Relaxed point defects in CuInMg2Se4 (I-42m)

Each is one defect in a periodic cell, named by the atoms that it adds and removes. Nearby atoms may have rearranged, and its site needn't be the most stable one. Unless it was free, the lattice is the bulk crystal's, which may come from another functional.

In in place of one Mg atom (Cu16In17Mg31Se64, charge +1), relaxed in r2SCAN+rVV10:
128
Lattice="0 -11.7316 -11.6823 -11.7316 0 -11.6823 11.7316 0 -11.6823" pbc="T T T"
Se -1.572 -10.209 -30.589
Cu 2.956 -8.823 -29.181
Se -4.328 -10.204 -27.781
Se 1.54 -10.192 -27.761
Se -1.547 -7.409 -27.761
Mg -2.935 -11.729 -26.274
Mg -0.003 -8.8 -26.263
Mg 5.854 -8.804 -26.289
Mg 2.929 -5.87 -26.272
Se -7.247 -10.352 -24.795
Se -1.391 -10.346 -24.786
Se 4.477 -10.343 -24.785
Se -4.483 -7.258 -24.784
Se 1.387 -7.256 -24.786
Se -1.388 -4.477 -24.79
In -2.931 -8.797 -23.367
In 2.927 -8.804 -23.368
In 8.755 -8.845 -23.417
Cu -5.861 -5.859 -23.358
Cu -0.004 -5.868 -23.361
Cu 5.854 -5.866 -23.361
In 2.931 -2.941 -23.367
Se -10.312 -10.362 -21.977
Se -4.468 -10.338 -21.935
Se 1.39 -10.337 -21.933
Se 7.248 -10.338 -21.927
Se -7.253 -7.262 -21.925
Se -1.395 -7.261 -21.934
Se 4.463 -7.262 -21.937
Se -4.47 -4.466 -21.93
Se 1.393 -4.475 -21.935
Se -1.398 -1.403 -21.936
Mg -2.934 -11.728 -20.44
Mg -5.848 -8.805 -20.438
Mg -0.003 -8.8 -20.442
Mg 5.843 -8.795 -20.441
In 11.73 -8.801 -20.446
Mg -2.931 -5.867 -20.446
Mg 2.928 -5.871 -20.443
Mg 8.764 -5.845 -20.413
Mg -0.009 -2.95 -20.448
Mg 5.862 -2.934 -20.444
Mg 2.962 -0.022 -20.414
Se 1.542 -7.412 -18.951
Se 4.321 -4.326 -18.953
Se 1.542 -1.555 -18.958
Se -7.401 -10.189 -18.948
Se -1.546 -10.187 -18.949
Se 4.313 -10.19 -18.95
Se -10.165 -7.393 -18.905
Se -4.317 -7.41 -18.949
Se 7.395 -7.411 -18.95
Se -7.416 -4.325 -18.942
Se -1.547 -4.324 -18.949
Se -4.32 -1.545 -18.945
Cu -2.932 -8.801 -17.522
Cu 2.929 -8.798 -17.523
Cu 8.772 -8.776 -17.503
In -5.858 -5.867 -17.534
In 0.001 -5.868 -17.535
In 5.855 -5.86 -17.519
In 11.688 -5.829 -17.482
Cu -2.936 -2.942 -17.521
Cu 2.937 -2.94 -17.523
Cu 8.789 -2.928 -17.521
In 0.04 -0.041 -17.485
In 5.871 -0.008 -17.519
Se -4.33 -10.191 -16.093
Se 1.537 -10.196 -16.098
Se -7.409 -7.395 -16.095
Se -1.54 -7.401 -16.098
Se 4.324 -7.406 -16.092
Se -10.19 -4.323 -16.087
Se -4.331 -4.329 -16.091
Se 1.531 -4.325 -16.098
Se 7.401 -4.328 -16.093
Se -7.404 -1.538 -16.092
Se -1.548 -1.545 -16.088
Se 4.323 -1.539 -16.094
Mg -0.001 -8.798 -14.625
Mg 5.873 -8.795 -14.609
Mg -2.934 -5.869 -14.61
Mg 2.934 -5.853 -14.613
Mg 8.783 -5.86 -14.587
Mg -5.868 -2.933 -14.603
Mg 0 -2.943 -14.595
Mg 5.861 -2.934 -14.6
Mg 11.725 -2.924 -14.595
Mg 2.941 -0.008 -14.587
Mg 8.791 -0.014 -14.615
Se -1.384 -10.349 -13.123
Se 1.38 -7.25 -13.119
Se -4.488 -7.249 -13.111
Se -7.256 -4.476 -13.11
Se -1.399 -4.483 -13.103
Se 4.475 -4.481 -13.106
Se -10.336 -1.386 -13.105
Se -4.479 -1.392 -13.109
Se 1.383 -1.392 -13.106
Se 7.251 -1.388 -13.107
In 2.974 -8.756 -11.736
Cu 0.016 -5.847 -11.692
In -2.934 -2.926 -11.684
In 2.936 -2.93 -11.696
In 8.79 -2.939 -11.698
Cu -5.857 -0.002 -11.679
Cu -0.001 -0.001 -11.677
Cu 5.856 -0.01 -11.677
Cu 11.709 -0.02 -11.698
Se -1.424 -7.238 -10.291
Se -4.473 -4.473 -10.257
Se -7.263 -1.392 -10.259
Se 1.392 -4.463 -10.248
Se -1.398 -1.392 -10.249
Se 4.464 -1.401 -10.247
Mg 2.95 -5.839 -8.786
Mg 0.001 -2.918 -8.76
Mg 5.862 -2.935 -8.757
Mg 2.924 -0.001 -8.763
Mg 8.775 -0.031 -8.789
Se -1.548 -4.314 -7.271
Se -4.327 -1.543 -7.271
Se 1.543 -1.544 -7.265
In -0.004 0.001 -5.851
In 5.855 -0.002 -5.854
Cu 2.931 -2.927 -5.837
Se -1.537 -1.541 -4.416
Mg 2.929 0.001 -2.93

One Cu vacancy (Cu15In16Mg32Se64, charge -1), relaxed in r2SCAN+rVV10:
127
Lattice="0 -11.7316 -11.6823 -11.7316 0 -11.6823 11.7316 0 -11.6823" pbc="T T T"
Se -1.543 -10.187 -30.655
Cu -2.923 -8.807 -29.215
Se -4.329 -10.193 -27.78
Se 1.534 -10.198 -27.783
Se -1.539 -7.402 -27.779
Mg 2.934 -11.729 -26.29
Mg 0.002 -8.797 -26.291
Mg -2.925 -5.856 -26.279
Se -7.267 -10.337 -24.797
Se -1.39 -10.342 -24.795
Se 4.481 -10.344 -24.792
Se -4.475 -7.258 -24.8
Se 1.387 -7.252 -24.792
Se -1.396 -4.466 -24.794
In -2.935 -8.797 -23.369
In 2.936 -8.796 -23.377
Cu 5.865 -5.865 -23.358
Cu -0.001 -5.848 -23.363
In -8.83 -8.831 -23.333
In -2.901 -2.902 -23.331
Se -10.365 -10.366 -21.98
Se -1.365 -1.367 -21.978
Se -4.474 -10.338 -21.937
Se 1.397 -10.334 -21.935
Se 7.274 -10.328 -21.936
Se -7.26 -7.26 -21.949
Se -1.395 -7.26 -21.936
Se 4.468 -7.263 -21.931
Se -4.473 -4.472 -21.947
Se 1.402 -4.457 -21.938
Mg -8.826 -11.693 -20.486
Mg -11.693 -8.827 -20.486
Mg -5.875 -8.793 -20.451
Mg 5.876 -8.807 -20.452
Mg -8.793 -5.875 -20.452
Mg -2.939 -5.857 -20.451
Mg 2.924 -5.854 -20.454
Mg -0.038 -2.906 -20.483
Mg -2.904 -0.037 -20.485
Mg -0.003 -8.799 -20.439
Mg -5.857 -2.938 -20.45
Se -7.409 -10.191 -18.955
Se 4.323 -10.186 -18.951
Se -10.19 -7.409 -18.956
Se -4.323 -7.409 -18.955
Se 1.546 -7.408 -18.952
Se 7.412 -7.411 -18.953
Se -7.409 -4.324 -18.955
Se -1.541 -4.324 -18.954
Se 4.321 -4.321 -18.953
Se -4.321 -1.541 -18.956
Se 1.546 -1.544 -18.973
Se -1.541 -10.194 -18.945
In 0.002 0 -17.56
In -5.866 -11.726 -17.533
Cu -8.798 -8.798 -17.527
Cu -2.934 -8.799 -17.52
Cu 2.926 -8.806 -17.515
In -5.865 -5.866 -17.533
In -0.005 -5.868 -17.532
In 5.866 -5.866 -17.533
Cu -8.798 -2.935 -17.52
Cu -2.933 -2.934 -17.527
Cu 2.925 -2.925 -17.533
Se -4.33 -10.197 -16.092
Se 1.538 -10.193 -16.078
Se -7.403 -7.401 -16.093
Se -1.535 -7.403 -16.091
Se 4.327 -7.403 -16.095
Se -10.198 -4.33 -16.092
Se -4.329 -4.33 -16.094
Se 1.539 -4.329 -16.097
Se 7.403 -4.328 -16.094
Se -7.402 -1.534 -16.094
Se -1.533 -1.532 -16.101
Se 4.329 -1.538 -16.097
Mg -2.906 -11.695 -14.565
Mg -5.858 -8.792 -14.599
Mg -0.038 -8.83 -14.566
Mg 5.855 -8.808 -14.6
Mg -8.794 -5.857 -14.598
Mg -2.939 -5.875 -14.599
Mg 2.923 -5.876 -14.598
Mg -11.696 -2.905 -14.566
Mg -5.876 -2.939 -14.6
Mg -0.002 -2.934 -14.609
Mg 5.875 -2.924 -14.598
Mg -8.829 -0.038 -14.568
Mg -2.935 -0.002 -14.609
Se -1.35 -10.383 -13.069
Se -4.474 -7.258 -13.098
Se 1.395 -7.267 -13.113
Se -7.258 -4.473 -13.098
Se -1.387 -4.48 -13.112
Se 4.474 -4.475 -13.118
Se -4.48 -1.388 -13.112
Se 1.391 -1.391 -13.112
Se 7.265 -1.396 -13.11
Se -10.384 -1.349 -13.07
In -2.894 -8.838 -11.735
Cu 0 -5.885 -11.682
Cu 5.866 -5.866 -11.691
In -8.839 -2.893 -11.735
In -2.936 -2.936 -11.696
In 2.936 -2.936 -11.686
Cu -5.885 0 -11.683
Cu 0 -0.001 -11.681
Cu 5.885 0 -11.68
Se -1.402 -7.274 -10.256
Se 1.393 -4.472 -10.254
Se -7.274 -1.403 -10.256
Se -1.399 -1.398 -10.253
Se 4.472 -1.394 -10.253
Se -4.468 -4.467 -10.248
Mg -2.924 -5.876 -8.771
Mg -5.878 -2.924 -8.771
Mg 0 -2.934 -8.758
Mg -2.936 0.001 -8.759
Mg 2.933 -0.002 -8.757
Se -1.547 -4.324 -7.268
Se -4.324 -1.547 -7.269
Se 1.539 -1.541 -7.264
In 0.006 -5.867 -5.851
In 5.867 -0.006 -5.851
Cu -2.926 -2.927 -5.831
In -0.001 -0.002 -5.82
Se -1.541 -1.539 -4.394

Mg in place of one In atom (Cu16In15Mg33Se64, charge -1), relaxed in r2SCAN+rVV10:
128
Lattice="0 -11.7316 -11.6823 -11.7316 0 -11.6823 11.7316 0 -11.6823" pbc="T T T"
Cu -0.002 -11.73 -35.034
Mg -2.905 -11.693 -32.096
Mg -0.033 -8.827 -32.093
Se -1.507 -10.224 -30.618
In -5.847 -11.728 -29.212
Cu -2.897 -8.831 -29.221
Cu 2.908 -8.825 -29.183
In 0.001 -5.883 -29.212
Se -4.322 -10.193 -27.77
Se 1.508 -10.223 -27.797
Se -1.537 -7.406 -27.77
Mg 2.902 -11.694 -26.318
Mg 8.792 -11.726 -26.282
Mg -5.861 -8.802 -26.289
Mg 0.037 -8.829 -26.318
Mg 5.859 -8.798 -26.285
Mg 2.931 -5.872 -26.284
Se -7.254 -10.339 -24.792
Se -1.389 -10.342 -24.801
Se 4.477 -10.348 -24.793
Se -4.477 -7.254 -24.791
Se 1.382 -7.254 -24.792
Se -1.393 -4.475 -24.793
Cu -5.866 -11.73 -23.362
In -2.926 -8.806 -23.381
In 2.935 -8.796 -23.384
In 8.797 -8.795 -23.358
Cu -0.003 -5.866 -23.363
Cu 5.866 -5.865 -23.361
In 2.934 -2.934 -23.358
Se -10.335 -10.333 -21.927
Se -4.47 -10.332 -21.934
Se 1.397 -10.332 -21.938
Se 7.259 -10.339 -21.935
Se -7.262 -7.261 -21.935
Se -1.401 -7.261 -21.934
Se 4.466 -7.262 -21.932
Se -4.473 -4.467 -21.935
Se 1.386 -4.469 -21.935
Se -1.4 -1.395 -21.928
Mg 2.937 -11.725 -20.446
Mg -5.871 -8.802 -20.44
Mg 0.002 -8.794 -20.446
Mg 5.873 -8.795 -20.441
Mg -8.803 -5.869 -20.44
Mg -2.932 -5.859 -20.442
Mg 2.93 -5.856 -20.442
Mg 8.799 -5.874 -20.44
Mg 0.031 -2.901 -20.414
Mg 5.855 -2.934 -20.441
Mg 2.901 -0.034 -20.412
Se -7.415 -10.186 -18.956
Se -1.545 -10.188 -18.953
Se -10.184 -7.413 -18.954
Se -4.326 -7.406 -18.953
Se -7.407 -4.323 -18.952
Se -1.549 -4.316 -18.956
Se -4.319 -1.542 -18.957
Se 4.325 -10.186 -18.947
Se 1.54 -7.404 -18.948
Se 7.418 -7.418 -18.941
Se 4.313 -4.316 -18.942
Se 1.505 -1.508 -18.936
Cu -2.937 -8.796 -17.522
Cu 2.934 -8.794 -17.52
In -5.867 -5.865 -17.517
In 5.866 -5.866 -17.546
In -0.003 -5.845 -17.532
Cu -8.796 -2.933 -17.521
Cu -2.911 -2.903 -17.505
Cu 2.897 -2.903 -17.542
Cu 8.796 -2.935 -17.52
Mg -0.002 -0.001 -17.523
In 5.845 -0.002 -17.531
Se -4.336 -10.196 -16.097
Se 1.534 -10.193 -16.091
Se -7.408 -7.406 -16.1
Se -1.539 -7.396 -16.096
Se 4.332 -7.399 -16.091
Se -10.196 -4.331 -16.095
Se -4.326 -4.321 -16.101
Se 1.535 -4.324 -16.089
Se 7.398 -4.332 -16.092
Se -7.399 -1.532 -16.095
Se -1.511 -1.509 -16.114
Se 4.32 -1.538 -16.09
Mg -0.007 -8.792 -14.601
Mg -2.934 -5.856 -14.603
Mg 2.927 -5.861 -14.608
Mg 8.802 -5.869 -14.607
Mg -11.729 -2.935 -14.6
Mg -5.86 -2.931 -14.603
Mg -0.038 -2.902 -14.635
Mg 5.859 -2.929 -14.609
Mg -8.797 -0.002 -14.599
Mg -2.904 -0.038 -14.633
Se -1.393 -10.339 -13.106
Se -4.475 -7.255 -13.11
Se 1.391 -7.255 -13.11
Se -7.257 -4.474 -13.11
Se -1.383 -4.477 -13.108
Se 4.476 -4.477 -13.111
Se -10.341 -1.39 -13.104
Se -4.478 -1.384 -13.107
Se 1.389 -1.389 -13.119
Se 7.252 -1.392 -13.111
In 2.926 -8.806 -11.682
Cu 0.002 -5.865 -11.68
Cu 5.865 -5.865 -11.68
In -2.936 -2.937 -11.699
In 2.925 -2.926 -11.7
In 8.804 -2.924 -11.682
Cu 0.001 0 -11.691
Cu 5.865 0 -11.681
Se -1.388 -7.26 -10.25
Se 1.398 -4.468 -10.252
Se -7.262 -1.388 -10.251
Se -1.398 -1.398 -10.256
Se 4.467 -1.397 -10.253
Se -4.469 -4.469 -10.247
Mg -0.004 -2.935 -8.763
Mg 5.867 -2.926 -8.758
Mg -2.939 -0.004 -8.764
Se -1.542 -4.326 -7.265
Se -4.327 -1.544 -7.267
Se 1.544 -1.542 -7.271
In -0.001 0.001 -5.849
Se -1.538 -1.535 -4.409
